Relaxed surfaces of ZrHfN2 (R-3m)

Miller indices refer to the conventional cell with roughly a = 3.2 Å, c = 15.8 Å. A slab's termination, or an adsorbate's site, needn't be the most stable one. Unless it was free, the lattice is the bulk crystal's, which may come from another functional.

A (10-14) slab (7 Hf, 14 N and 7 Zr atoms), relaxed in r2SCAN:
28
Lattice="3.2163 0 0 0 6.459 0 0 0 28.7428" pbc="T T F"
N 0 3.342 7.427
N 0 0.005 7.518
Hf 1.608 4.881 7.64
Zr 1.608 1.691 7.659
Hf 0 0.057 9.829
Zr 0 3.242 9.814
N 1.608 4.93 9.751
N 1.608 1.597 9.856
N 0 0.063 12.07
Hf 1.608 1.626 12.081
N 0 3.198 12.144
Zr 1.608 4.868 12.084
N 1.608 1.668 14.339
Zr 0 0 14.371
Hf 0 3.229 14.371
N 1.608 4.791 14.404
N 0 3.261 16.599
Zr 1.608 1.591 16.659
Hf 1.608 4.833 16.661
N 0 6.396 16.673
Zr 0 3.217 18.929
N 1.608 4.862 18.887
Hf 0 6.402 18.914
N 1.608 1.529 18.992
Hf 1.608 1.578 21.103
Zr 1.608 4.768 21.084
N 0 6.454 21.225
N 0 3.117 21.315
